Relaxed structures from a DFT study of Rh-Si divacancy in Rh2Si (Pnma)

They can include metastable forms and reference structures, such as a clean host or a free molecule. Learned potentials proposed many of the starting structures, and made any amorphous part.

A periodic cell (Rh63Si31), relaxed in r2SCAN:
94
Lattice="-10.9202 0 0 -5.4601 -7.8453 -7.3621 5.4601 -7.8453 7.3621" pbc="T T T"
Rh -13.512 -8.817 -5.935
Rh -8.056 -8.835 -5.914
Rh -10.781 -8.8 -5.131
Rh -5.32 -8.84 -5.119
Si -6.715 -10.787 -4.484
Si -6.669 -6.878 -4.455
Si -12.136 -6.817 -4.462
Si -12.097 -10.787 -4.441
Rh -9.095 -10.787 -4.188
Rh -3.559 -10.787 -4.21
Rh -3.599 -6.876 -4.213
Rh -9.027 -6.83 -4.191
Rh -12.758 -8.812 -3.161
Rh -7.348 -8.837 -3.153
Rh -12.88 -4.899 -3.165
Rh -7.21 -4.851 -3.174
Si -4.368 -4.897 -2.958
Si -9.724 -8.809 -2.914
Si -4.214 -8.839 -2.893
Si -9.551 -4.81 -2.915
Rh -10.978 -2.941 -2.428
Rh -5.59 -10.787 -2.254
Rh -11.048 -6.821 -2.266
Rh -11.053 -10.787 -2.194
Rh -5.58 -6.916 -2.237
Rh -5.614 -2.942 -2.166
Rh -2.858 -10.787 -1.456
Rh -8.313 -6.822 -1.461
Rh -8.34 -2.942 -1.515
Rh -8.323 -10.787 -1.395
Rh -2.868 -6.885 -1.446
Rh -2.878 -2.942 -1.441
Si -6.961 -12.737 -0.77
Si -6.96 -8.836 -0.77
Si -6.961 -4.914 -0.763
Si -1.523 -4.89 -0.804
Si -6.962 -0.97 -0.762
Si -1.522 -0.993 -0.804
Si -1.524 -12.755 -0.749
Si -1.525 -8.819 -0.749
Rh -10.056 -12.774 -0.526
Rh -4.572 -12.724 -0.493
Rh -10.056 -8.8 -0.526
Rh -4.571 -8.85 -0.493
Rh -10.064 -4.879 -0.546
Rh -4.582 -4.932 -0.52
Rh -10.063 -1.005 -0.546
Rh -4.583 -0.951 -0.52
Rh -6.314 -14.68 0.529
Rh -0.883 -14.734 0.503
Rh -6.266 -10.787 0.529
Rh -6.313 -6.894 0.53
Rh -0.883 -6.84 0.503
Rh -6.317 -2.942 0.508
Rh -0.87 -2.942 0.493
Rh -0.935 -10.787 0.55
Si -9.43 -14.718 0.774
Si -3.93 -14.675 0.79
Si -9.507 -10.787 0.797
Si -9.431 -6.856 0.773
Si -3.929 -6.899 0.79
Si -9.404 -2.942 0.76
Si -3.946 -2.942 0.77
Si -3.871 -10.787 0.856
Rh -8.051 -12.717 1.443
Rh -8.051 -8.856 1.443
Rh -8.052 -4.912 1.426
Rh -2.596 -4.893 1.448
Rh -2.608 -12.713 1.504
Rh -2.608 -8.862 1.506
Rh 0.104 -12.788 2.181
Rh 0.103 -8.786 2.182
Rh -5.321 -4.929 2.232
Rh 0.14 -4.889 2.243
Rh -5.283 -12.648 2.351
Rh -5.283 -8.927 2.352
Si -6.817 -10.787 2.867
Si -6.675 -6.912 2.899
Si -1.209 -6.851 2.908
Rh 1.861 -6.853 3.149
Rh 1.744 -10.787 3.167
Rh -3.567 -6.898 3.171
Rh -1.749 -8.877 4.189
Rh -7.42 -8.829 4.197
Rh -7.298 -4.917 4.201
Rh -1.888 -4.892 4.209
Si -4.09 -8.918 4.447
Si 1.091 -8.831 4.405
Si -4.264 -4.92 4.448
Si 1.246 -4.89 4.469
Rh -5.589 -6.908 5.097
Rh -0.12 -6.813 5.125
Rh -2.854 -6.906 5.901
Rh 2.592 -6.844 5.917

A periodic cell (Rh63Si31), relaxed in r2SCAN:
94
Lattice="-10.9202 0 0 -5.4601 -7.8453 -7.3621 5.4601 -7.8453 7.3621" pbc="T T T"
Rh -8.051 -8.827 -5.976
Rh -13.522 -8.827 -5.917
Rh -5.327 -8.827 -5.17
Rh -10.785 -8.827 -5.129
Si -12.165 -10.775 -4.473
Si -12.165 -6.88 -4.473
Si -6.655 -10.795 -4.448
Si -6.655 -6.86 -4.447
Rh -9.029 -10.764 -4.203
Rh -3.62 -10.798 -4.208
Rh -9.029 -6.891 -4.203
Rh -3.62 -6.857 -4.208
Rh -12.812 -8.827 -3.17
Rh -7.275 -8.827 -3.165
Rh -12.779 -4.909 -3.163
Rh -7.355 -4.906 -3.161
Si -9.664 -8.827 -2.879
Si -4.277 -8.827 -2.91
Si -9.718 -4.908 -2.924
Si -4.232 -4.883 -2.9
Rh -11.052 -10.781 -2.252
Rh -11.052 -6.874 -2.252
Rh -5.625 -2.921 -2.299
Rh -5.592 -10.802 -2.218
Rh -5.592 -6.853 -2.218
Rh -11.057 -2.981 -2.189
Rh -8.355 -2.968 -1.496
Rh -8.305 -10.752 -1.409
Rh -2.86 -10.803 -1.447
Rh -8.305 -6.902 -1.409
Rh -2.86 -6.852 -1.447
Rh -2.868 -2.91 -1.44
Si -1.488 -12.757 -0.781
Si -6.978 -12.728 -0.769
Si -1.509 -8.827 -0.796
Si -6.978 -4.927 -0.768
Si -1.488 -4.897 -0.781
Si -7.058 -0.982 -0.84
Si -1.412 -0.982 -0.832
Si -6.93 -8.827 -0.74
Rh -9.995 -0.982 -0.563
Rh -4.6 -12.776 -0.521
Rh -10.032 -12.719 -0.507
Rh -10.069 -8.827 -0.495
Rh -4.565 -8.827 -0.51
Rh -10.032 -4.936 -0.507
Rh -4.6 -4.879 -0.521
Rh -4.658 -0.982 -0.539
Rh -6.367 -14.725 0.48
Rh -0.86 -14.692 0.527
Rh -0.87 -10.781 0.528
Rh -0.87 -6.873 0.528
Rh -0.86 -2.963 0.527
Rh -6.366 -2.93 0.48
Rh -6.276 -10.796 0.578
Rh -6.275 -6.859 0.578
Si -9.396 -14.702 0.749
Si -3.917 -10.787 0.747
Si -3.916 -6.868 0.747
Si -9.396 -2.952 0.749
Si -3.975 -14.728 0.778
Si -9.412 -10.766 0.814
Si -9.413 -6.889 0.815
Si -3.975 -2.927 0.778
Rh -8.052 -12.746 1.45
Rh -2.586 -8.828 1.443
Rh -8.052 -4.909 1.45
Rh -2.609 -12.714 1.464
Rh -8.03 -8.827 1.456
Rh -2.609 -4.94 1.464
Rh -5.334 -12.818 2.227
Rh -5.334 -4.835 2.227
Rh 0.127 -12.71 2.263
Rh 0.103 -8.827 2.345
Rh 0.127 -4.945 2.263
Si -6.576 -10.781 2.946
Si -1.348 -10.774 2.892
Si -6.575 -6.873 2.946
Si -1.349 -6.881 2.892
Rh -3.768 -10.71 3.137
Rh -3.769 -6.945 3.136
Rh 1.924 -10.778 3.178
Rh 1.925 -6.877 3.178
Rh -7.228 -8.827 4.132
Rh -2.033 -8.827 4.16
Rh -7.318 -4.9 4.2
Rh -1.895 -4.903 4.201
Si -4.258 -4.902 4.438
Si 1.316 -8.827 4.489
Si 1.228 -4.926 4.462
Rh -0.166 -6.888 5.063
Rh -5.597 -6.828 5.174
Rh 2.592 -6.9 5.922
Rh -2.895 -6.841 5.865

A periodic cell (Rh63Si31), relaxed in r2SCAN:
94
Lattice="-10.9202 0 0 -5.4601 -7.8453 -7.3621 5.4601 -7.8453 7.3621" pbc="T T T"
Rh -13.512 -8.845 -5.912
Rh -8.05 -8.814 -5.936
Rh -10.781 -8.838 -5.126
Rh -5.327 -8.811 -5.121
Si -12.174 -10.789 -4.481
Si -12.13 -6.873 -4.456
Si -6.687 -6.84 -4.451
Si -6.638 -10.784 -4.429
Rh -9.019 -10.775 -4.199
Rh -3.633 -10.79 -4.184
Rh -9.058 -6.882 -4.194
Rh -3.578 -6.86 -4.193
Rh -12.794 -8.838 -3.16
Rh -12.69 -4.854 -3.176
Rh -7.411 -4.903 -3.156
Rh -7.296 -8.815 -3.146
Si -9.835 -4.879 -2.972
Si -9.68 -8.837 -2.889
Si -4.256 -8.82 -2.888
Si -4.16 -4.878 -2.908
Rh -5.587 -2.933 -2.357
Rh -11.051 -10.798 -2.248
Rh -5.591 -10.784 -2.182
Rh -11.041 -6.893 -2.233
Rh -5.591 -6.836 -2.242
Rh -11.07 -2.927 -2.177
Rh -2.848 -6.831 -1.476
Rh -8.338 -2.941 -1.461
Rh -2.84 -2.934 -1.474
Rh -8.32 -10.766 -1.434
Rh -2.86 -10.794 -1.41
Rh -8.307 -6.902 -1.404
Si -1.493 -12.745 -0.773
Si -1.508 -8.842 -0.781
Si -6.973 -4.922 -0.787
Si -1.497 -4.904 -0.766
Si -6.985 -0.999 -0.822
Si -1.495 -0.973 -0.789
Si -6.984 -12.73 -0.745
Si -6.937 -8.823 -0.731
Rh -4.599 -12.784 -0.533
Rh -10.025 -12.735 -0.502
Rh -10.062 -8.844 -0.5
Rh -4.572 -8.811 -0.508
Rh -10.036 -4.919 -0.524
Rh -4.588 -4.879 -0.537
Rh -10.04 -0.968 -0.506
Rh -4.6 -0.998 -0.541
Rh -6.36 -14.742 0.486
Rh -0.858 -14.69 0.525
Rh -0.815 -10.798 0.533
Rh -0.87 -6.878 0.518
Rh -6.339 -2.946 0.483
Rh -0.862 -2.942 0.525
Rh -6.365 -10.806 0.573
Rh -6.271 -6.844 0.56
Si -3.904 -6.859 0.737
Si -9.394 -14.699 0.777
Si -3.98 -14.718 0.786
Si -9.341 -10.781 0.822
Si -4.016 -10.791 0.772
Si -9.424 -6.874 0.795
Si -9.402 -2.95 0.772
Si -3.959 -2.936 0.783
Rh -2.598 -12.72 1.442
Rh -2.584 -8.851 1.417
Rh -8.048 -4.902 1.449
Rh -2.598 -4.916 1.448
Rh -8.043 -12.77 1.485
Rh -8.045 -8.778 1.457
Rh -5.336 -12.812 2.166
Rh -5.322 -4.863 2.245
Rh 0.131 -4.929 2.237
Rh 0.139 -12.721 2.297
Rh 0.134 -8.843 2.303
Si -1.362 -10.792 2.867
Si -6.652 -6.868 2.906
Si -1.296 -6.889 2.89
Rh -3.75 -10.749 3.132
Rh -3.693 -6.903 3.129
Rh 2.028 -10.773 3.17
Rh 1.885 -6.872 3.174
Rh -7.219 -8.857 4.113
Rh -1.974 -8.837 4.169
Rh -7.337 -4.904 4.206
Rh -1.851 -4.905 4.212
Si -4.4 -8.839 4.406
Si 1.201 -4.916 4.45
Si 1.312 -8.841 4.462
Si -4.225 -4.899 4.455
Rh -0.155 -6.907 5.085
Rh -5.594 -6.846 5.13
Rh -2.878 -6.856 5.893
Rh 2.605 -6.906 5.896

A periodic cell (Rh63Si31), relaxed in r2SCAN:
94
Lattice="-10.9202 0 0 -5.4601 -7.8453 -7.3621 5.4601 -7.8453 7.3621" pbc="T T T"
Rh -13.512 -8.821 -5.916
Rh -8.061 -8.848 -5.912
Rh -5.33 -8.86 -5.098
Rh -10.793 -8.791 -5.141
Si -12.158 -6.854 -4.471
Si -12.027 -10.799 -4.41
Si -6.743 -10.808 -4.446
Si -6.658 -6.873 -4.447
Rh -9.12 -10.799 -4.196
Rh -3.529 -10.802 -4.191
Rh -9.035 -6.859 -4.204
Rh -3.614 -6.878 -4.207
Rh -12.775 -8.822 -3.167
Rh -7.334 -8.83 -3.155
Rh -12.815 -4.899 -3.165
Rh -7.294 -4.909 -3.172
Si -4.231 -8.852 -2.89
Si -9.71 -8.816 -2.905
Si -9.673 -4.895 -2.897
Si -4.277 -4.906 -2.925
Rh -5.61 -10.815 -2.27
Rh -11.055 -6.848 -2.252
Rh -11.071 -2.933 -2.269
Rh -11.037 -10.756 -2.187
Rh -5.592 -6.882 -2.219
Rh -5.611 -2.922 -2.246
Rh -8.333 -10.74 -1.451
Rh -8.336 -2.954 -1.46
Rh -2.86 -10.822 -1.444
Rh -8.311 -6.862 -1.417
Rh -2.861 -6.875 -1.45
Rh -2.863 -2.92 -1.448
Si -1.407 -12.757 -0.805
Si -7.045 -12.734 -0.82
Si -1.491 -8.834 -0.791
Si -6.968 -4.926 -0.765
Si -1.51 -4.899 -0.783
Si -6.982 -0.976 -0.799
Si -1.492 -0.981 -0.803
Si -6.95 -8.827 -0.75
Rh -9.974 -12.755 -0.567
Rh -4.642 -12.758 -0.532
Rh -4.58 -8.853 -0.518
Rh -10.05 -8.794 -0.502
Rh -10.054 -4.9 -0.507
Rh -4.594 -4.896 -0.521
Rh -10.045 -1.015 -0.485
Rh -4.606 -0.959 -0.528
Rh -6.359 -14.692 0.486
Rh -0.862 -14.727 0.525
Rh -6.311 -10.809 0.527
Rh -0.849 -10.781 0.518
Rh -0.872 -6.846 0.526
Rh -0.881 -2.961 0.537
Rh -6.344 -2.932 0.509
Rh -6.283 -6.88 0.566
Si -3.918 -6.886 0.737
Si -9.399 -14.716 0.755
Si -3.967 -14.7 0.777
Si -9.4 -10.779 0.764
Si -3.943 -10.795 0.758
Si -9.414 -6.852 0.812
Si -9.409 -2.967 0.802
Si -3.959 -2.931 0.766
Rh -2.593 -12.74 1.407
Rh -2.593 -8.812 1.425
Rh -8.046 -4.914 1.448
Rh -8.053 -12.744 1.451
Rh -8.034 -8.839 1.456
Rh -2.622 -4.925 1.474
Rh -5.325 -12.756 2.242
Rh 0.137 -12.748 2.195
Rh -5.31 -4.874 2.191
Rh 0.131 -8.792 2.264
Rh 0.111 -4.917 2.332
Si -6.695 -10.791 2.879
Si -1.242 -10.781 2.893
Si -6.552 -6.86 2.944
Si -1.355 -6.845 2.889
Rh -3.63 -10.76 3.135
Rh -3.774 -6.885 3.139
Rh 1.841 -10.779 3.161
Rh 1.935 -6.858 3.176
Rh -7.308 -8.835 4.127
Rh -1.905 -8.819 4.167
Rh -7.233 -4.913 4.197
Rh -2.032 -4.902 4.189
Si -4.265 -8.845 4.474
Si 1.236 -8.805 4.459
Si 1.302 -4.907 4.484
Rh -0.164 -6.853 5.061
Rh -5.604 -6.939 5.171
Rh -2.895 -6.907 5.87
Rh 2.594 -6.851 5.916

A periodic cell (Rh63Si31), relaxed in r2SCAN:
94
Lattice="-10.9202 0 0 -5.4601 -7.8453 -7.3621 5.4601 -7.8453 7.3621" pbc="T T T"
Rh -13.528 -8.827 -6.008
Rh -8.046 -8.827 -5.867
Rh -10.775 -8.827 -5.133
Rh -5.35 -8.827 -5.134
Si -12.137 -10.771 -4.496
Si -12.137 -6.883 -4.496
Si -6.679 -10.802 -4.433
Si -6.679 -6.853 -4.433
Rh -9.055 -10.797 -4.2
Rh -3.599 -10.775 -4.215
Rh -9.055 -6.857 -4.201
Rh -3.599 -6.879 -4.215
Rh -12.784 -8.827 -3.189
Rh -7.324 -8.827 -3.15
Rh -12.764 -4.929 -3.177
Rh -7.346 -4.882 -3.152
Si -9.699 -8.827 -2.9
Si -4.239 -8.827 -2.888
Si -9.719 -4.885 -2.906
Si -4.217 -4.896 -2.903
Rh -5.612 -2.908 -2.267
Rh -11.051 -10.776 -2.243
Rh -5.592 -10.799 -2.235
Rh -11.051 -6.878 -2.243
Rh -5.592 -6.855 -2.235
Rh -11.085 -2.951 -2.209
Rh -2.85 -2.968 -1.512
Rh -8.314 -10.789 -1.426
Rh -2.858 -10.777 -1.446
Rh -8.314 -6.866 -1.426
Rh -2.858 -6.877 -1.445
Rh -8.352 -2.917 -1.411
Si -6.953 -12.756 -0.775
Si -1.525 -12.746 -0.766
Si -1.478 -8.827 -0.801
Si -6.953 -4.898 -0.775
Si -1.524 -4.908 -0.766
Si -6.888 -0.982 -0.823
Si -6.969 -8.827 -0.735
Rh -10.072 -12.757 -0.514
Rh -4.574 -12.753 -0.526
Rh -10.03 -8.827 -0.5
Rh -4.595 -8.827 -0.513
Rh -10.071 -4.897 -0.514
Rh -4.574 -4.901 -0.526
Rh -10.207 -0.982 -0.471
Rh -4.506 -0.982 -0.527
Rh -6.263 -14.72 0.492
Rh -0.96 -14.736 0.521
Rh -6.3 -10.803 0.547
Rh -0.848 -10.784 0.525
Rh -6.3 -6.851 0.547
Rh -0.848 -6.87 0.525
Rh -6.263 -2.933 0.492
Rh -0.959 -2.918 0.522
Si -3.83 -14.726 0.724
Si -3.83 -2.928 0.724
Si -9.484 -14.722 0.775
Si -9.395 -10.791 0.781
Si -3.94 -10.769 0.762
Si -9.395 -6.862 0.781
Si -3.94 -6.885 0.762
Si -9.484 -2.932 0.775
Rh -8.048 -12.773 1.425
Rh -2.583 -8.827 1.414
Rh -8.048 -4.881 1.425
Rh -2.611 -12.698 1.467
Rh -8.034 -8.827 1.48
Rh -2.611 -4.956 1.467
Rh -5.319 -12.761 2.23
Rh 0.126 -12.764 2.236
Rh -5.319 -4.893 2.23
Rh 0.126 -4.89 2.236
Rh 0.132 -8.827 2.303
Si -6.652 -10.805 2.901
Si -1.293 -10.77 2.893
Si -6.651 -6.85 2.901
Si -1.293 -6.884 2.893
Rh 1.888 -10.798 3.16
Rh -3.701 -10.721 3.159
Rh -3.701 -6.933 3.159
Rh 1.889 -6.856 3.16
Rh -7.214 -8.827 4.122
Rh -1.946 -8.827 4.191
Rh -7.303 -4.879 4.185
Rh -1.886 -4.926 4.211
Si -4.338 -8.827 4.541
Si 1.35 -8.827 4.489
Si -4.259 -4.924 4.456
Si 1.244 -4.912 4.459
Rh -0.152 -6.901 5.095
Rh -5.625 -6.858 5.153
Rh 2.61 -6.841 5.849
Rh -2.892 -6.891 5.951

A periodic cell (Rh63Si31), relaxed in r2SCAN:
94
Lattice="-10.9202 0 0 -5.4601 -7.8453 -7.3621 5.4601 -7.8453 7.3621" pbc="T T T"
Rh -13.514 -8.818 -5.926
Rh -8.054 -8.834 -5.926
Rh -10.783 -8.823 -5.133
Rh -5.318 -8.826 -5.119
Si -12.126 -10.787 -4.464
Si -6.691 -10.787 -4.486
Si -6.691 -6.875 -4.459
Si -12.121 -6.829 -4.465
Rh -9.067 -10.787 -4.192
Rh -3.578 -10.787 -4.201
Rh -9.063 -6.863 -4.193
Rh -3.587 -6.859 -4.209
Rh -12.761 -8.808 -3.165
Rh -7.333 -8.846 -3.154
Rh -12.81 -4.891 -3.17
Rh -7.29 -4.908 -3.164
Si -9.714 -8.83 -2.889
Si -4.218 -8.83 -2.899
Si -4.266 -4.906 -2.914
Si -9.631 -4.839 -2.94
Rh -10.987 -2.941 -2.379
Rh -11.047 -6.834 -2.251
Rh -5.616 -2.942 -2.26
Rh -11.058 -10.788 -2.234
Rh -5.58 -10.787 -2.219
Rh -5.571 -6.93 -2.223
Rh -2.862 -10.788 -1.498
Rh -8.36 -2.942 -1.514
Rh -8.319 -10.787 -1.366
Rh -8.326 -6.879 -1.436
Rh -2.859 -6.855 -1.446
Rh -2.875 -2.942 -1.438
Si -6.906 -12.731 -0.779
Si -6.905 -8.843 -0.78
Si -6.989 -4.914 -0.77
Si -1.506 -4.898 -0.791
Si -6.989 -0.97 -0.769
Si -1.505 -0.985 -0.792
Si -1.628 -12.731 -0.718
Si -1.631 -8.843 -0.717
Rh -10.12 -12.748 -0.517
Rh -4.506 -12.68 -0.47
Rh -4.504 -8.895 -0.47
Rh -10.121 -8.826 -0.517
Rh -10.054 -4.901 -0.541
Rh -4.608 -4.909 -0.528
Rh -10.054 -0.982 -0.541
Rh -4.608 -0.974 -0.528
Rh -6.315 -14.691 0.516
Rh -0.879 -14.712 0.521
Rh -6.204 -10.787 0.497
Rh -0.953 -10.787 0.53
Rh -6.314 -6.884 0.515
Rh -0.88 -6.863 0.522
Rh -6.343 -2.942 0.492
Rh -0.85 -2.942 0.494
Si -9.386 -2.942 0.747
Si -9.427 -14.699 0.773
Si -3.948 -14.696 0.776
Si -9.499 -10.787 0.796
Si -9.428 -6.875 0.773
Si -3.947 -6.878 0.775
Si -3.97 -2.942 0.779
Rh -8.051 -12.719 1.41
Rh -8.052 -8.855 1.409
Rh -8.054 -4.911 1.436
Rh -2.594 -4.895 1.436
Rh -2.601 -12.752 1.526
Rh -2.601 -8.824 1.527
Rh 0.131 -12.739 2.236
Rh 0.131 -8.836 2.237
Rh -5.322 -4.906 2.229
Rh 0.141 -4.903 2.243
Rh -5.305 -12.714 2.275
Rh -5.304 -8.86 2.275
Si -6.707 -10.787 2.831
Si -1.439 -10.787 2.869
Si -6.661 -6.9 2.896
Si -1.231 -6.854 2.904
Rh 1.857 -10.787 3.161
Rh -3.603 -6.865 3.168
Rh 1.872 -6.87 3.153
Rh -7.35 -8.838 4.191
Rh -1.83 -8.82 4.198
Rh -7.301 -4.922 4.196
Rh -1.872 -4.883 4.209
Si -4.17 -8.89 4.422
Si 1.195 -8.823 4.448
Si -4.253 -4.899 4.472
Si 1.242 -4.899 4.464
Rh -5.587 -6.895 5.111
Rh -0.111 -6.799 5.14
Rh 2.601 -6.873 5.917
Rh -2.866 -6.85 5.926

A periodic cell (Rh63Si31), relaxed in r2SCAN:
94
Lattice="-10.9202 0 0 -5.4601 -7.8453 -7.3621 5.4601 -7.8453 7.3621" pbc="T T T"
Rh -13.51 -8.815 -5.919
Rh -8.05 -8.841 -5.922
Rh -10.777 -8.845 -5.133
Rh -5.326 -8.816 -5.107
Si -12.142 -10.787 -4.469
Si -12.141 -6.871 -4.474
Si -6.669 -10.79 -4.444
Si -6.691 -6.858 -4.45
Rh -9.04 -10.781 -4.172
Rh -3.592 -10.788 -4.2
Rh -9.054 -6.902 -4.18
Rh -3.589 -6.84 -4.211
Rh -12.775 -8.815 -3.167
Rh -12.755 -4.878 -3.195
Rh -7.304 -8.841 -3.128
Rh -7.346 -4.915 -3.148
Si -9.693 -8.841 -2.868
Si -4.231 -8.815 -2.901
Si -9.715 -4.88 -2.941
Si -4.224 -4.886 -2.91
Rh -5.624 -2.934 -2.304
Rh -11.052 -10.79 -2.243
Rh -5.564 -10.79 -2.2
Rh -11.046 -6.851 -2.248
Rh -5.581 -6.881 -2.219
Rh -11.077 -2.917 -2.232
Rh -2.864 -10.794 -1.489
Rh -2.843 -6.82 -1.472
Rh -8.356 -2.932 -1.512
Rh -8.303 -6.911 -1.392
Rh -2.863 -2.939 -1.446
Rh -8.265 -10.776 -1.297
Si -6.865 -12.687 -0.751
Si -1.605 -8.839 -0.75
Si -6.983 -4.939 -0.762
Si -1.488 -4.885 -0.787
Si -6.991 -0.978 -0.803
Si -1.5 -0.993 -0.79
Si -1.626 -12.746 -0.721
Si -6.863 -8.844 -0.737
Rh -10.121 -12.743 -0.513
Rh -4.499 -12.742 -0.52
Rh -10.122 -8.835 -0.502
Rh -4.49 -8.844 -0.522
Rh -10.032 -4.91 -0.53
Rh -4.604 -4.888 -0.53
Rh -10.049 -0.969 -0.5
Rh -4.61 -0.996 -0.534
Rh -6.322 -14.706 0.49
Rh -0.882 -14.714 0.532
Rh -0.943 -10.793 0.51
Rh -0.872 -6.848 0.509
Rh -6.373 -2.947 0.479
Rh -0.843 -2.944 0.531
Rh -6.066 -10.764 0.584
Rh -6.251 -6.877 0.563
Si -3.897 -6.86 0.743
Si -9.417 -14.678 0.771
Si -3.944 -14.727 0.778
Si -9.497 -10.783 0.819
Si -9.424 -6.892 0.789
Si -9.374 -2.948 0.752
Si -3.988 -2.941 0.802
Rh -8.034 -12.711 1.395
Rh -8.007 -8.852 1.418
Rh -2.596 -4.901 1.448
Rh -2.612 -12.76 1.505
Rh -2.581 -8.781 1.455
Rh -8.048 -4.928 1.451
Rh -5.304 -12.825 2.202
Rh -5.319 -4.863 2.238
Rh 0.128 -12.709 2.256
Rh 0.133 -8.855 2.25
Rh 0.132 -4.925 2.251
Si -1.421 -10.787 2.845
Si -6.586 -10.763 2.857
Si -6.666 -6.873 2.893
Si -1.299 -6.868 2.88
Rh -3.828 -10.712 3.038
Rh -3.687 -6.881 3.148
Rh 1.921 -10.782 3.159
Rh 1.872 -6.889 3.162
Rh -7.301 -8.835 4.124
Rh -1.912 -8.817 4.169
Rh -7.317 -4.92 4.204
Rh -1.864 -4.888 4.231
Si 1.222 -4.916 4.444
Si -4.277 -8.824 4.463
Si 1.228 -8.841 4.45
Si -4.243 -4.899 4.479
Rh -5.611 -6.895 5.113
Rh -0.144 -6.856 5.113
Rh 2.61 -6.913 5.902
Rh -2.879 -6.842 5.92

A periodic cell (Rh63Si31), relaxed in r2SCAN:
94
Lattice="-10.9202 0 0 -5.4601 -7.8453 -7.3621 5.4601 -7.8453 7.3621" pbc="T T T"
Rh -8.049 -8.82 -5.97
Rh -13.518 -8.832 -5.916
Rh -5.311 -8.836 -5.175
Rh -10.785 -8.81 -5.123
Si -12.148 -10.777 -4.463
Si -6.67 -10.795 -4.479
Si -6.657 -6.868 -4.46
Si -12.141 -6.85 -4.466
Rh -9.05 -10.773 -4.215
Rh -3.602 -10.803 -4.203
Rh -3.611 -6.862 -4.21
Rh -9.036 -6.844 -4.216
Rh -12.801 -8.823 -3.162
Rh -7.298 -8.829 -3.189
Rh -12.8 -4.918 -3.152
Rh -7.309 -4.889 -3.18
Si -9.673 -8.814 -2.897
Si -4.261 -8.835 -2.919
Si -4.252 -4.883 -2.908
Si -9.65 -4.828 -2.928
Rh -11.045 -6.863 -2.253
Rh -11.012 -2.975 -2.254
Rh -5.636 -2.912 -2.28
Rh -11.053 -10.772 -2.24
Rh -5.595 -10.801 -2.241
Rh -5.58 -6.88 -2.236
Rh -8.318 -6.871 -1.453
Rh -8.354 -3.007 -1.494
Rh -8.321 -10.77 -1.44
Rh -2.866 -10.8 -1.428
Rh -2.867 -6.867 -1.433
Rh -2.88 -2.912 -1.437
Si -6.984 -12.752 -0.782
Si -1.5 -12.751 -0.762
Si -6.975 -8.826 -0.781
Si -1.512 -8.827 -0.775
Si -6.979 -4.915 -0.769
Si -1.492 -4.904 -0.788
Si -7.058 -0.981 -0.833
Si -1.405 -0.978 -0.802
Rh -9.964 -0.998 -0.582
Rh -4.604 -12.766 -0.506
Rh -10.039 -12.719 -0.507
Rh -10.05 -8.82 -0.501
Rh -4.594 -8.839 -0.506
Rh -10.049 -4.936 -0.514
Rh -4.608 -4.889 -0.529
Rh -4.658 -0.974 -0.527
Rh -6.364 -14.726 0.499
Rh -0.84 -14.694 0.523
Rh -6.321 -10.797 0.526
Rh -0.873 -10.769 0.536
Rh -6.327 -6.873 0.538
Rh -0.866 -6.885 0.532
Rh -0.852 -2.959 0.498
Rh -6.349 -2.926 0.492
Si -9.392 -14.706 0.755
Si -3.978 -14.711 0.782
Si -9.413 -10.768 0.805
Si -3.958 -10.791 0.826
Si -9.407 -6.881 0.804
Si -3.952 -6.863 0.759
Si -9.392 -2.958 0.752
Si -3.964 -2.929 0.766
Rh -8.052 -4.903 1.447
Rh -2.601 -4.926 1.444
Rh -8.051 -12.747 1.457
Rh -2.626 -12.66 1.48
Rh -2.641 -8.883 1.489
Rh -8.048 -8.836 1.453
Rh -5.293 -8.884 2.246
Rh -5.337 -4.871 2.222
Rh -5.303 -12.699 2.29
Rh 0.122 -12.721 2.254
Rh 0.087 -8.83 2.343
Rh 0.139 -4.933 2.256
Si -6.638 -10.771 2.946
Si -1.41 -10.764 2.893
Si -1.293 -6.882 2.904
Si -6.556 -6.888 2.959
Rh -3.675 -6.904 3.149
Rh 1.896 -10.779 3.179
Rh 1.93 -6.875 3.173
Rh -7.256 -8.816 4.209
Rh -2.049 -8.842 4.172
Rh -7.306 -4.901 4.21
Rh -1.889 -4.903 4.188
Si -4.257 -4.896 4.443
Si 1.288 -8.825 4.489
Si 1.236 -4.928 4.473
Rh -0.152 -6.879 5.075
Rh -5.572 -6.84 5.177
Rh 2.591 -6.882 5.941
Rh -2.886 -6.837 5.878
